Relaxed point defects in ZnGa4As4S (R3m)

Each is one defect in a periodic cell, named by the atoms that it adds and removes. Nearby atoms may have rearranged, and its site needn't be the most stable one. Unless it was free, the lattice is the bulk crystal's, which may come from another functional.

One interstitial Ga atom (As28Ga29S7Zn7, charge +3), relaxed in r2SCAN:
71
Lattice="-7.9538 -6.8882 0 1.9885 -10.3323 0 0 -2.2961 16.2037" pbc="T T T"
Zn -3.966 -13.78 0.055
Zn -5.977 -10.334 0.052
Zn -2.141 -10.252 0.072
Zn -3.978 -6.887 0.071
Zn 0 -6.903 0.055
Zn -7.813 -6.823 0.087
Zn -1.979 -3.588 0.1
S -5.953 -14.915 0.825
S -3.998 -11.491 0.824
S 0.003 -11.498 0.81
S -5.938 -8.053 0.829
S -1.99 -8.019 0.826
S -3.987 -4.607 0.831
S 0.018 -4.62 0.83
Ga -5.96 -14.917 3.168
Ga -3.998 -11.467 3.167
Ga -5.969 -8.023 3.173
Ga -2.009 -8.034 3.171
Ga -3.981 -4.595 3.174
Ga -0.011 -4.599 3.172
Ga -0.009 -11.474 3.286
As -5.965 -12.631 3.944
As -2.005 -12.633 3.943
As -3.979 -9.187 3.946
As 0.002 -9.168 3.942
As -5.963 -5.74 3.947
As -1.987 -5.746 3.945
As 0.016 -2.307 3.944
Ga -3.983 -16.063 6.411
Ga -5.975 -12.626 6.409
Ga -2.001 -12.623 6.416
Ga -3.984 -9.176 6.408
Ga -0.007 -9.177 6.412
Ga -1.995 -5.734 6.412
Ga -0.003 -2.294 6.415
As -5.961 -17.222 7.207
As -3.978 -13.775 7.215
As -5.957 -10.335 7.21
As -1.987 -10.329 7.209
As -3.976 -6.889 7.211
As 0 -6.889 7.214
As -1.987 -3.442 7.211
Ga -5.972 -17.2 9.651
Ga -3.992 -13.778 9.66
Ga -5.959 -10.335 9.654
Ga -1.994 -10.318 9.656
Ga -3.995 -6.89 9.656
Ga 0.006 -6.893 9.659
Ga -1.99 -3.438 9.656
As -1.984 -14.928 10.448
As 0.008 -11.475 10.449
As 0.012 -4.597 10.448
As -5.959 -14.924 10.49
As -3.96 -11.486 10.483
As -5.977 -8.045 10.478
As -1.988 -8.024 10.487
Ga -2.084 -14.959 12.859
Ga -5.965 -14.919 12.919
Ga -4.14 -11.394 12.896
Ga -0.011 -11.367 12.861
Ga -1.991 -8.216 12.901
Ga -5.834 -7.926 12.891
Ga 0.097 -4.647 12.86
As -4.002 -16.057 13.843
As -5.947 -12.668 13.839
As -2.01 -12.607 13.772
As 0.034 -9.154 13.844
As -1.973 -5.744 13.794
As 0.022 -2.305 13.788
As -3.988 -9.186 13.854
Ga -0.005 -13.769 14.596

One interstitial Ga atom (As28Ga29S7Zn7, charge +1), relaxed in r2SCAN:
71
Lattice="-7.9538 -6.8882 0 1.9885 -10.3323 0 0 -2.2961 16.2037" pbc="T T T"
Zn -4.119 -13.867 0.021
Zn -5.978 -10.295 0.026
Zn -2.008 -10.182 0.017
Zn -7.914 -6.89 0.027
Zn -3.984 -6.921 0.025
Zn -1.848 -3.531 0.027
S -6.012 -14.945 0.847
S -5.952 -8.029 0.83
S -1.969 -8.002 0.846
S 0.046 -4.621 0.838
S 0.095 -11.465 0.859
S -4.061 -11.444 0.856
S -3.975 -4.683 0.858
Ga -5.981 -14.92 3.182
Ga -4.004 -11.471 3.169
Ga 0.008 -11.476 3.17
Ga -5.968 -8.029 3.153
Ga -1.992 -8.038 3.181
Ga -3.988 -4.603 3.174
Ga -0.008 -4.588 3.172
As -1.99 -12.63 3.926
As 0.014 -2.296 3.949
As -5.972 -12.633 3.958
As -3.975 -9.187 3.952
As 0.002 -9.191 3.966
As -5.974 -5.746 3.954
As -1.983 -5.747 3.951
Ga -3.987 -16.075 6.415
Ga -5.979 -12.633 6.413
Ga -1.994 -12.628 6.395
Ga -3.98 -9.19 6.411
Ga -0.005 -9.187 6.428
Ga -1.99 -5.74 6.413
Ga 0.003 -2.297 6.409
As -5.958 -17.231 7.233
As -3.976 -13.779 7.207
As -5.958 -10.342 7.22
As -1.983 -10.346 7.224
As -3.972 -6.9 7.213
As 0 -6.894 7.235
As -1.979 -3.445 7.21
Ga -5.963 -17.213 9.692
Ga -4.011 -13.751 9.658
Ga -5.969 -10.328 9.674
Ga -1.991 -10.335 9.682
Ga -3.982 -6.922 9.663
Ga -0.01 -6.879 9.691
Ga -1.96 -3.417 9.661
As -1.982 -14.924 10.369
As -5.963 -14.918 10.504
As -3.975 -11.478 10.5
As 0.013 -11.477 10.508
As -5.959 -8.045 10.507
As -1.983 -8.046 10.5
As 0.01 -4.588 10.507
Ga -1.987 -14.916 12.756
Ga -5.995 -14.887 12.959
Ga -4.022 -11.464 12.953
Ga 0.04 -11.459 12.961
Ga -5.951 -8.074 12.961
Ga -1.997 -8.073 12.952
Ga 0.024 -4.553 12.962
As -3.993 -16.09 13.748
As -1.983 -12.59 13.743
As -1.951 -5.764 13.746
As -5.97 -12.62 13.817
As -3.962 -9.198 13.819
As 0.01 -9.183 13.8
As 0.02 -2.286 13.82
Ga -1.987 -14.927 15.366
Zn 0 -9.187 16.202

One interstitial Ga atom (As28Ga29S7Zn7, charge +2, atomic moments summing to 0.7 μB), relaxed in r2SCAN:
71
Lattice="-7.9538 -6.8882 0 1.9885 -10.3323 0 0 -2.2961 16.2037" pbc="T T T"
Zn -3.968 -13.78 0.045
Zn -5.976 -10.336 0.038
Zn -3.974 -6.889 0.05
Zn 0.004 -6.904 0.036
Zn -2.116 -10.264 0.052
Zn -7.831 -6.826 0.061
Zn -1.982 -3.576 0.076
S -5.954 -14.915 0.828
S -3.993 -11.49 0.826
S -5.942 -8.051 0.827
S -1.985 -8.022 0.826
S -3.988 -4.608 0.833
S 0.015 -4.618 0.83
S 0.008 -11.492 0.875
Ga -5.967 -14.919 3.166
Ga -3.994 -11.471 3.164
Ga -5.972 -8.026 3.166
Ga -2.003 -8.033 3.166
Ga -3.984 -4.591 3.17
Ga -0.011 -4.592 3.166
Ga -0.009 -11.478 3.262
As -5.967 -12.63 3.943
As -3.977 -9.186 3.941
As -5.965 -5.741 3.945
As -1.986 -5.743 3.943
As -2.004 -12.635 3.952
As 0.001 -9.172 3.951
As 0.013 -2.304 3.953
Ga -3.985 -16.066 6.408
Ga -5.975 -12.623 6.406
Ga -2.007 -12.628 6.413
Ga -3.983 -9.177 6.404
Ga -0.009 -9.175 6.411
Ga -1.995 -5.732 6.407
Ga -0.002 -2.295 6.413
As -5.964 -17.222 7.209
As -3.982 -13.778 7.218
As -5.959 -10.331 7.21
As -1.987 -10.335 7.208
As -3.974 -6.888 7.207
As 0.001 -6.887 7.213
As -1.989 -3.442 7.214
Ga -5.97 -17.204 9.659
Ga -3.995 -13.775 9.666
Ga -5.965 -10.327 9.656
Ga -1.998 -10.322 9.658
Ga -3.983 -6.885 9.655
Ga 0.003 -6.891 9.661
Ga -1.994 -3.44 9.665
As -5.962 -14.925 10.498
As -1.989 -14.926 10.464
As -3.975 -11.479 10.479
As 0.005 -11.477 10.462
As -5.962 -8.034 10.473
As -1.984 -8.033 10.481
As 0.009 -4.597 10.463
Ga -2.079 -14.956 12.889
Ga -5.964 -14.921 12.937
Ga -4.113 -11.405 12.906
Ga -0.003 -11.39 12.888
Ga -1.979 -8.16 12.909
Ga -5.85 -7.957 12.899
Ga 0.071 -4.646 12.889
As -4 -16.065 13.835
As -5.955 -12.657 13.827
As -2.044 -12.592 13.76
As -7.888 -9.172 13.766
As -3.972 -9.173 13.834
As 0.032 -9.167 13.827
As -1.988 -5.79 13.787
Ga 0.001 -13.766 14.617

S in place of one Ga atom (As28Ga27S8Zn7, charge +3), relaxed in r2SCAN:
70
Lattice="-7.9538 -6.8882 0 1.9885 -10.3323 0 0 -2.2961 16.2037" pbc="T T T"
Zn -4.014 -13.754 0.087
Zn -5.966 -10.387 0.094
Zn -1.964 -10.31 0.055
Zn -3.975 -6.896 0.061
Zn 0.052 -6.851 0.105
Zn -2.019 -3.429 0.06
Zn -0.004 -0.023 0.061
S -5.957 -14.938 0.816
S -3.959 -11.471 0.808
S -0.003 -11.48 0.829
S -5.958 -8.075 0.795
S -1.949 -8.006 0.8
S -4.002 -4.593 0.802
S -0.016 -4.578 0.822
Ga -5.97 -8.049 3.141
Ga -1.976 -8.023 3.15
Ga -5.969 -14.923 3.164
Ga -3.987 -11.471 3.157
Ga -0.013 -11.479 3.166
Ga -3.996 -4.584 3.151
Ga -0.013 -4.58 3.172
As -5.966 -12.629 3.932
As -1.999 -12.633 3.941
As -3.962 -9.181 3.92
As 0.008 -9.188 3.944
As -5.966 -5.755 3.925
As -1.989 -5.738 3.933
As 0.003 -2.286 3.946
Ga -3.974 -16.078 6.389
Ga -5.977 -12.615 6.393
Ga -2.006 -12.629 6.408
Ga -3.978 -9.176 6.386
Ga -0.013 -9.185 6.404
Ga -1.997 -5.734 6.401
Ga -0.002 -2.287 6.41
As -5.958 -17.199 7.229
As -3.999 -13.793 7.214
As -5.957 -10.328 7.207
As -1.989 -10.339 7.207
As -3.972 -6.891 7.208
As 0.015 -6.896 7.216
As -1.986 -3.443 7.198
Ga -5.97 -10.34 9.649
Ga -1.987 -10.331 9.649
Ga -3.984 -6.883 9.649
Ga -1.999 -3.441 9.634
Ga -5.962 -17.305 9.688
Ga -3.915 -13.743 9.67
Ga -0.08 -6.848 9.672
As -5.966 -14.927 10.447
As -1.964 -14.932 10.483
As -3.969 -11.47 10.479
As -0.005 -11.499 10.489
As -5.937 -8.058 10.487
As -2.005 -8.052 10.484
As -0.006 -4.578 10.481
Ga -1.973 -14.812 12.907
Ga -3.928 -11.469 12.903
Ga 0.071 -11.537 12.913
Ga -5.968 -8.075 12.913
Ga -2.046 -7.99 12.908
Ga -0.118 -4.605 12.907
S -5.984 -14.909 12.972
As -3.933 -16.069 13.803
As -5.986 -12.638 13.8
As -1.949 -12.561 13.835
As -3.967 -9.204 13.84
As 0.025 -9.173 13.802
As -2.057 -5.754 13.836
As 0.055 -2.347 13.841

S in place of one Ga atom (As28Ga27S8Zn7, charge +1), relaxed in r2SCAN:
70
Lattice="-7.9538 -6.8882 0 1.9885 -10.3323 0 0 -2.2961 16.2037" pbc="T T T"
Zn -1.977 -10.325 0.019
Zn -3.976 -6.896 0.013
Zn -2.001 -3.441 0.009
Zn 0.003 -0.015 0.025
Zn -3.989 -13.775 0.073
Zn -5.962 -10.352 0.094
Zn 0.01 -6.878 0.09
S -5.964 -14.935 0.82
S -3.962 -11.477 0.819
S 0.002 -11.484 0.806
S -5.957 -8.044 0.821
S -1.985 -8.036 0.819
S -3.974 -4.602 0.808
S -0.004 -4.589 0.817
Ga -0.006 -11.474 3.133
Ga -5.971 -8.031 3.148
Ga -1.996 -8.03 3.148
Ga -3.987 -4.584 3.134
Ga -0.014 -4.584 3.149
Ga -5.972 -14.92 3.154
Ga -3.984 -11.469 3.152
As -5.966 -12.624 3.933
As -1.984 -12.624 3.924
As -3.974 -9.182 3.941
As 0.002 -9.188 3.934
As -5.962 -5.741 3.934
As -1.994 -5.737 3.927
As 0 -2.295 3.93
Ga -3.979 -16.069 6.399
Ga -5.975 -12.623 6.4
Ga -1.985 -12.621 6.387
Ga -3.982 -9.178 6.407
Ga -0.008 -9.181 6.399
Ga -2.005 -5.73 6.391
Ga -0.004 -2.299 6.393
As -5.96 -17.23 7.195
As -3.966 -13.773 7.19
As -5.961 -10.334 7.217
As -1.983 -10.336 7.213
As -3.975 -6.887 7.22
As -0.009 -6.885 7.192
As -1.984 -3.444 7.214
Ga -5.97 -17.231 9.646
Ga -3.969 -13.762 9.64
Ga -0.034 -6.872 9.647
Ga -5.97 -10.324 9.678
Ga -1.99 -10.328 9.672
Ga -3.984 -6.881 9.68
Ga -1.995 -3.437 9.673
As -5.971 -14.916 10.343
As -1.988 -14.917 10.491
As -3.97 -11.486 10.482
As 0.011 -11.479 10.491
As -5.964 -8.032 10.495
As -1.988 -8.041 10.498
As 0.004 -4.594 10.488
Ga -1.97 -14.869 12.938
Ga -3.947 -11.508 12.923
Ga 0.049 -11.503 12.939
Ga -5.973 -8.052 12.947
Ga -2.026 -8.025 12.949
Ga -0.04 -4.608 12.935
S -6.006 -14.911 13.068
As -1.951 -12.599 13.807
As -3.993 -9.224 13.803
As -2.003 -5.754 13.799
As 0.03 -2.324 13.814
As -3.899 -16.092 13.863
As -5.961 -12.563 13.875
As -0.048 -9.201 13.871

S in place of one Ga atom (As28Ga27S8Zn7, charge +2, atomic moments summing to 0.5 μB), loosely relaxed in r2SCAN:
70
Lattice="-7.9538 -6.8882 0 1.9885 -10.3323 0 0 -2.2961 16.2037" pbc="T T T"
Zn -1.967 -10.318 0.038
Zn -3.97 -6.896 0.04
Zn -2.01 -3.434 0.035
Zn 0.003 -0.018 0.042
Zn -4.001 -13.761 0.097
Zn -5.965 -10.366 0.109
Zn 0.035 -6.864 0.115
S -5.959 -14.94 0.825
S -3.958 -11.471 0.819
S 0.004 -11.483 0.818
S -5.955 -8.056 0.81
S -1.963 -8.023 0.812
S -3.989 -4.597 0.807
S -0.012 -4.582 0.826
Ga -0.01 -11.476 3.15
Ga -5.971 -8.041 3.147
Ga -1.991 -8.029 3.15
Ga -3.993 -4.585 3.143
Ga -5.971 -14.922 3.166
Ga -3.985 -11.471 3.16
Ga -0.013 -4.584 3.166
As -5.965 -12.628 3.936
As -1.989 -12.63 3.932
As -3.97 -9.184 3.936
As 0.002 -9.188 3.938
As -5.964 -5.749 3.93
As -1.994 -5.739 3.929
As 0.001 -2.293 3.937
Ga -3.975 -16.074 6.393
Ga -5.976 -12.619 6.398
Ga -1.992 -12.624 6.395
Ga -3.981 -9.177 6.402
Ga -0.011 -9.183 6.399
Ga -2.004 -5.729 6.394
Ga -0.005 -2.297 6.398
As -5.959 -17.221 7.195
As -3.977 -13.781 7.193
As -5.96 -10.332 7.212
As -1.986 -10.337 7.211
As -3.972 -6.889 7.215
As -0.002 -6.889 7.194
As -1.986 -3.444 7.21
Ga -5.968 -17.264 9.645
Ga -3.936 -13.747 9.642
Ga -0.057 -6.861 9.644
Ga -5.97 -10.33 9.664
Ga -1.989 -10.328 9.662
Ga -3.984 -6.88 9.665
Ga -1.994 -3.437 9.659
As -5.964 -14.919 10.32
As -1.978 -14.922 10.483
As -3.97 -11.478 10.479
As 0.007 -11.484 10.485
As -5.955 -8.04 10.483
As -1.994 -8.044 10.485
As 0.001 -4.591 10.481
Ga -1.986 -14.834 12.919
Ga -3.948 -11.491 12.912
Ga 0.065 -11.518 12.92
Ga -5.972 -8.06 12.922
Ga -2.026 -8.007 12.922
Ga -0.085 -4.616 12.916
S -5.994 -14.914 13.069
As -1.953 -12.572 13.821
As -3.974 -9.21 13.822
As -2.043 -5.755 13.817
As 0.047 -2.342 13.824
As -3.926 -16.079 13.853
As -5.981 -12.618 13.856
As 0.002 -9.187 13.859

Zn in place of one S atom (As28Ga28S6Zn8, charge +2), loosely relaxed in r2SCAN:
70
Lattice="-7.9538 -6.8882 0 1.9885 -10.3323 0 0 -2.2961 16.2037" pbc="T T T"
Zn -1.971 -3.442 0.005
S -0.03 -11.51 0.827
S -3.92 -11.437 0.833
S -5.949 -8.109 0.828
S -2.067 -8.027 0.83
S -3.916 -4.599 0.828
S 0.002 -4.547 0.828
Ga -5.978 -14.922 2.792
Ga -3.987 -11.475 3.18
Ga -0.011 -11.486 3.175
Ga -5.971 -8.041 3.176
Ga -2.009 -8.038 3.175
Ga -3.976 -4.589 3.175
Ga -0.012 -4.583 3.176
As -4.011 -16.057 3.847
As -5.968 -12.677 3.849
As 0.034 -9.169 3.847
As -1.988 -12.632 3.954
As -3.978 -9.193 3.959
As -1.987 -5.749 3.951
As 0 -2.299 3.959
Ga -4.013 -16.054 6.365
Ga -5.971 -12.658 6.364
Ga -1.989 -12.623 6.419
Ga -3.981 -9.183 6.42
Ga 0.026 -9.159 6.361
Ga -1.997 -5.733 6.419
Ga -0.012 -2.306 6.425
As -5.963 -17.228 7.207
As -3.973 -13.78 7.207
As -5.96 -10.357 7.197
As -1.962 -10.322 7.192
As -3.989 -6.885 7.202
As 0.004 -6.886 7.22
As -1.993 -3.451 7.254
Ga -5.974 -17.211 9.674
Ga -3.99 -13.775 9.674
Ga -5.965 -10.342 9.667
Ga -1.975 -10.323 9.663
Ga -3.989 -6.882 9.68
Ga 0.002 -6.882 9.693
Ga -2.004 -3.444 9.718
As -5.959 -14.929 10.515
As -2.005 -14.937 10.525
As -3.96 -11.481 10.473
As 0.011 -11.478 10.512
As -5.967 -8.042 10.487
As -1.975 -8.041 10.509
As 0.007 -4.583 10.518
Ga -3.976 -11.472 12.925
Ga -5.928 -8.053 12.935
Ga -5.968 -14.874 12.963
Ga -1.975 -14.909 12.98
Ga -0.038 -11.502 12.958
Ga -2.018 -8.013 12.974
Ga 0 -4.612 12.976
As -4.014 -16.103 13.826
As -5.944 -12.611 13.802
As -2.003 -12.626 13.799
As -3.965 -9.2 13.797
As 0.049 -9.213 13.822
As -1.98 -5.74 13.812
As 0.013 -2.248 13.817
Zn -5.971 -17.211 16.065
Zn -3.571 -15.847 16.163
Zn -5.916 -12.681 16.194
Zn -1.966 -12.579 16.191
Zn -4.042 -9.181 16.19
Zn -0.398 -8.96 16.169
Zn 0.002 -2.757 16.159

Zn in place of one S atom (As28Ga28S6Zn8, charge -2), loosely relaxed in r2SCAN:
70
Lattice="-7.9538 -6.8882 0 1.9885 -10.3323 0 0 -2.2961 16.2037" pbc="T T T"
Zn -5.934 -10.376 0.022
Zn -1.983 -10.284 0.03
Zn -4.058 -6.896 0.013
Zn -1.968 -3.463 0.005
Zn -3.962 -13.854 0.441
Zn -0.035 -6.938 0.363
S -0.046 -11.544 0.791
S -3.918 -11.419 0.847
S -5.971 -8.124 0.811
S -2.114 -8.013 0.834
S -3.866 -4.636 0.833
S -0.005 -4.517 0.84
Ga -5.998 -14.295 2.144
Ga -0.018 -11.348 3.132
Ga -3.994 -11.361 3.18
Ga -1.951 -8 3.168
Ga -5.974 -7.901 3.155
Ga -4.004 -4.591 3.173
Ga 0.006 -4.462 3.174
As 0.188 -9.01 3.72
As -4.139 -15.907 3.786
As -1.98 -12.572 3.915
As -5.963 -12.529 3.917
As -1.964 -5.685 3.948
As -3.97 -9.077 3.96
As -0.008 -2.187 3.953
Ga 0.039 -9.157 6.207
Ga -3.99 -16.046 6.258
Ga -5.961 -12.609 6.372
Ga -1.997 -12.603 6.37
Ga -3.966 -9.155 6.404
Ga -1.976 -5.725 6.403
Ga -0.003 -2.261 6.406
As -5.954 -17.188 7.196
As -3.967 -13.779 7.206
As -5.95 -10.318 7.215
As -1.94 -10.306 7.173
As -3.982 -6.861 7.21
As 0.025 -6.911 7.184
As -1.988 -3.428 7.231
Ga 0.007 -6.958 9.638
Ga -5.971 -17.225 9.664
Ga -3.98 -13.803 9.673
Ga -5.968 -10.342 9.676
Ga -1.975 -10.347 9.65
Ga -3.986 -6.897 9.68
Ga -2.006 -3.456 9.7
As 0.005 -4.666 10.421
As -5.949 -14.959 10.55
As -1.995 -14.952 10.55
As -3.963 -11.505 10.489
As 0.011 -11.494 10.529
As -5.967 -8.053 10.518
As -1.978 -8.07 10.516
Ga -0.009 -4.728 12.861
Ga -5.96 -15.007 13.047
Ga -2.036 -15.002 13.044
Ga -3.986 -11.533 12.971
Ga 0.011 -11.529 13.023
Ga -5.995 -8.084 13.005
Ga -1.98 -8.119 13.013
As 0.005 -2.488 13.691
As -5.961 -12.694 13.795
As -1.991 -12.681 13.814
As -3.987 -9.246 13.799
As -1.984 -5.815 13.788
As -4.008 -16.166 14.004
As 0.023 -9.252 13.967
Zn -5.979 -17.47 16.07
Zn -0.027 -2.592 16.114

Zn in place of one S atom (As28Ga28S6Zn8, charge -4), loosely relaxed in r2SCAN:
70
Lattice="-7.9538 -6.8882 0 1.9885 -10.3323 0 0 -2.2961 16.2037" pbc="T T T"
Zn -2.001 -3.456 0.035
Zn -5.932 -10.365 0.057
Zn -1.973 -10.29 0.052
Zn -4.018 -6.898 0.059
Zn 0.06 -6.914 0.312
Zn -4.061 -13.816 0.361
Zn 1.958 -10.258 0.385
S -0.074 -11.552 0.841
S -5.931 -8.122 0.848
S -2.063 -8.018 0.849
S -0.011 -4.513 0.836
S -3.915 -11.417 0.851
S -3.899 -4.634 0.851
Ga -5.989 -14.918 1.697
Ga -4.07 -11.506 3.202
Ga -0.044 -11.399 3.189
Ga -1.928 -8.105 3.197
Ga -5.944 -7.943 3.194
Ga -4.016 -4.666 3.197
Ga 0.091 -4.6 3.186
As -4.154 -15.95 3.843
As -5.962 -12.882 3.816
As 0.216 -9.072 3.811
As -1.996 -12.649 3.942
As -1.952 -5.761 3.941
As 0.008 -2.274 3.928
As -3.974 -9.191 3.976
Ga -3.97 -16.068 6.281
Ga -5.973 -12.595 6.259
Ga -0.031 -9.194 6.259
Ga -2.017 -12.638 6.391
Ga -3.977 -9.179 6.421
Ga -1.962 -5.748 6.395
Ga 0.007 -2.258 6.376
As -5.965 -17.194 7.208
As -3.999 -13.784 7.212
As -1.979 -10.351 7.238
As -5.966 -10.325 7.231
As -3.973 -6.876 7.22
As 0.038 -6.911 7.196
As -1.97 -3.434 7.205
Ga -0.001 -6.896 9.645
Ga -5.977 -17.209 9.664
Ga -3.991 -13.771 9.667
Ga -5.972 -10.318 9.685
Ga -2 -10.338 9.688
Ga -4 -6.869 9.666
Ga -1.976 -3.426 9.66
As -5.961 -14.927 10.539
As -1.968 -14.901 10.482
As -3.98 -11.486 10.537
As 0.01 -11.479 10.539
As -5.972 -8.028 10.538
As -2.001 -8.031 10.475
As 0.009 -4.612 10.494
Ga -2.023 -8.032 12.949
Ga -5.964 -14.957 13.032
Ga -1.978 -14.921 12.954
Ga -3.982 -11.487 13.016
Ga 0.02 -11.46 13.033
Ga -5.994 -8.023 13.033
Ga 0.005 -4.593 12.966
As -5.956 -12.651 13.826
As -1.969 -12.63 13.819
As -3.989 -9.19 13.825
As -1.976 -5.742 13.799
As -3.918 -16.056 13.892
As -0.057 -9.151 13.876
As 0.009 -2.345 13.902
Zn -5.963 -17.247 15.5

Zn in place of one S atom (As28Ga28S6Zn8, charge +1, atomic moments summing to 0.6 μB), loosely relaxed in r2SCAN:
70
Lattice="-7.9538 -6.8882 0 1.9885 -10.3323 0 0 -2.2961 16.2037" pbc="T T T"
Zn -0.266 -6.749 0.069
Zn -5.846 -14.993 0.173
S -3.92 -11.498 0.82
S 0.016 -11.478 0.819
S -5.927 -8.128 0.817
S -2.052 -8.05 0.846
S -3.881 -4.597 0.815
S 0.014 -4.553 0.838
Ga -6.158 -14.821 2.8
Ga -4.019 -11.464 3.165
Ga -0.046 -11.451 3.166
Ga -6.014 -7.998 3.159
Ga -2.052 -8.024 3.19
Ga -4.028 -4.576 3.159
Ga -0.033 -4.544 3.183
As -4.102 -16.002 3.805
As -6.003 -12.625 3.91
As -2.016 -12.615 3.944
As -0.035 -9.156 3.91
As -2.021 -5.72 3.942
As -4.029 -9.171 3.95
As -0.037 -2.261 3.953
Ga -4.036 -16.039 6.319
Ga -5.992 -12.626 6.387
Ga -2.014 -12.614 6.412
Ga -4.002 -9.17 6.412
Ga -0.015 -9.164 6.385
Ga -2.014 -5.723 6.409
Ga -0.026 -2.279 6.415
As -5.977 -17.209 7.21
As -3.994 -13.775 7.204
As -5.979 -10.332 7.209
As -1.994 -10.32 7.211
As -4.01 -6.869 7.187
As -0.016 -6.883 7.215
As -2.002 -3.433 7.229
Ga -5.96 -17.216 9.675
Ga -3.983 -13.784 9.671
Ga -5.96 -10.342 9.67
Ga -1.984 -10.332 9.676
Ga -3.976 -6.884 9.67
Ga 0.005 -6.896 9.675
Ga -1.984 -3.434 9.689
As -5.956 -14.935 10.513
As -1.974 -14.928 10.489
As -3.961 -11.495 10.489
As 0.017 -11.477 10.511
As -5.949 -8.048 10.483
As -1.966 -8.048 10.515
As 0.014 -4.604 10.49
Ga -1.933 -14.919 12.939
Ga -3.959 -11.496 12.945
Ga -5.915 -8.059 12.935
Ga 0.028 -4.64 12.939
Ga -5.944 -14.915 12.972
Ga 0.003 -11.503 12.971
Ga -1.979 -8.045 12.997
As -3.934 -16.09 13.741
As 0.039 -2.319 13.744
As -5.929 -12.643 13.796
As -1.968 -12.643 13.79
As -3.948 -9.215 13.799
As -1.949 -5.753 13.795
As 0.074 -9.227 13.869
Zn -3.611 -15.947 16.101
Zn 0.066 -2.686 16.101
Zn -5.906 -12.704 16.194
Zn -1.957 -12.608 16.19
Zn -4.012 -9.188 16.196
Zn -1.94 -5.715 16.199

Zn in place of one S atom (As28Ga28S6Zn8, charge -1, atomic moments summing to 0.5 μB), loosely relaxed in r2SCAN:
70
Lattice="-7.9538 -6.8882 0 1.9885 -10.3323 0 0 -2.2961 16.2037" pbc="T T T"
Zn -5.596 -15.139 0.401
Zn 0.075 -6.929 0.381
S -3.891 -11.467 0.803
S -0.015 -11.526 0.796
S -5.897 -8.165 0.786
S -2.034 -8.049 0.843
S -3.832 -4.612 0.78
S 0.036 -4.538 0.837
Ga -6.488 -14.636 2.65
Ga -4.058 -11.438 3.128
Ga -0.098 -11.437 3.119
Ga -6.05 -7.936 3.1
Ga -4.089 -4.578 3.097
Ga -2.105 -8.022 3.168
Ga -0.065 -4.488 3.162
As -4.231 -15.922 3.705
As -6.048 -12.573 3.928
As -2.059 -12.61 3.924
As -0.102 -9.156 3.924
As -4.087 -9.143 3.944
As -2.06 -5.699 3.92
As -0.069 -2.208 3.927
Ga -4.071 -16.022 6.231
Ga -6.005 -12.606 6.379
Ga -2.03 -12.608 6.387
Ga -4.019 -9.157 6.398
Ga -0.048 -9.167 6.375
Ga -2.031 -5.717 6.38
Ga -0.035 -2.255 6.379
As -5.99 -17.193 7.2
As -4.009 -13.775 7.194
As -5.995 -10.316 7.21
As -2.017 -10.32 7.222
As -4.036 -6.852 7.168
As -0.03 -6.882 7.205
As -2.002 -3.418 7.2
Ga -5.946 -17.213 9.671
Ga -3.979 -13.796 9.669
Ga -5.959 -10.338 9.669
Ga -1.979 -10.345 9.69
Ga -3.97 -6.886 9.665
Ga 0.005 -6.917 9.665
Ga -1.964 -3.425 9.662
As -5.95 -14.942 10.535
As -1.946 -14.919 10.457
As -3.961 -11.504 10.495
As 0.036 -11.477 10.527
As -1.96 -8.062 10.535
As -5.941 -8.049 10.497
As 0.021 -4.624 10.459
Ga -1.906 -14.936 12.91
Ga 0.051 -4.654 12.912
Ga -5.906 -14.978 13.026
Ga -3.94 -11.52 12.966
Ga 0.071 -11.496 13.021
Ga -5.918 -8.058 12.972
Ga -1.91 -8.092 13.049
As -3.85 -16.083 13.75
As -5.913 -12.676 13.785
As -1.926 -12.656 13.776
As -3.927 -9.231 13.791
As -1.919 -5.773 13.778
As 0.07 -2.392 13.752
As 0.117 -9.248 14.011
Zn -3.735 -16.014 16.171
Zn -5.897 -12.704 16.198
Zn -1.954 -12.604 16.193
Zn -7.905 -9.425 16.175
Zn -3.985 -9.202 16.199
Zn -1.916 -5.739 16.19

Zn in place of one S atom (As28Ga28S6Zn8, charge -3, atomic moments summing to 0.6 μB), loosely relaxed in r2SCAN:
70
Lattice="-7.9538 -6.8882 0 1.9885 -10.3323 0 0 -2.2961 16.2037" pbc="T T T"
Zn -5.929 -10.371 0.036
Zn -1.958 -10.253 0.035
Zn -4.045 -6.885 0.034
Zn -1.986 -3.444 0.011
Zn -0.024 -0.168 0.036
Zn 0.011 -6.886 0.336
Zn -4.003 -13.792 0.371
S -0.051 -11.536 0.813
S -3.898 -11.382 0.847
S -5.959 -8.121 0.825
S -2.085 -7.987 0.838
S -3.888 -4.616 0.832
S -0.014 -4.485 0.847
Ga -5.973 -14.477 2.063
Ga -4.011 -11.396 3.183
Ga -0.027 -11.362 3.157
Ga -1.934 -8.035 3.174
Ga -5.965 -7.911 3.166
Ga -4.017 -4.615 3.171
Ga 0.031 -4.504 3.183
As -4.148 -15.923 3.81
As 0.196 -9.036 3.774
As -5.956 -12.631 3.884
As -1.987 -12.6 3.922
As -1.965 -5.709 3.94
As -0.001 -2.213 3.947
As -3.97 -9.106 3.965
Ga -0.005 -9.192 6.236
Ga -3.984 -16.065 6.266
Ga -5.968 -12.608 6.338
Ga -2.011 -12.619 6.374
Ga -3.977 -9.168 6.41
Ga -1.973 -5.737 6.394
Ga 0 -2.261 6.396
As -5.962 -17.195 7.204
As -3.981 -13.79 7.205
As -5.961 -10.325 7.225
As -1.972 -10.333 7.209
As -3.977 -6.872 7.215
As 0.025 -6.921 7.181
As -1.984 -3.432 7.21
Ga 0.003 -6.946 9.632
Ga -5.974 -17.227 9.665
Ga -3.984 -13.803 9.668
Ga -1.991 -10.358 9.669
Ga -5.972 -10.34 9.682
Ga -3.996 -6.898 9.672
Ga -1.997 -3.451 9.671
As 0.003 -4.658 10.437
As -5.955 -14.955 10.546
As -1.98 -14.942 10.513
As -3.975 -11.511 10.509
As 0.011 -11.498 10.531
As -5.972 -8.052 10.532
As -1.99 -8.066 10.491
Ga -0.002 -4.694 12.888
Ga -5.96 -15.006 13.044
Ga -2.012 -14.987 12.998
Ga -3.985 -11.527 12.989
Ga 0.018 -11.516 13.027
Ga -5.997 -8.075 13.025
Ga -1.987 -8.102 12.98
As -5.957 -12.693 13.805
As -1.98 -12.674 13.813
As -3.984 -9.235 13.811
As -1.977 -5.801 13.785
As 0.006 -2.463 13.758
As -0.006 -9.229 13.931
As -3.966 -16.134 13.953
Zn -5.973 -17.367 15.96
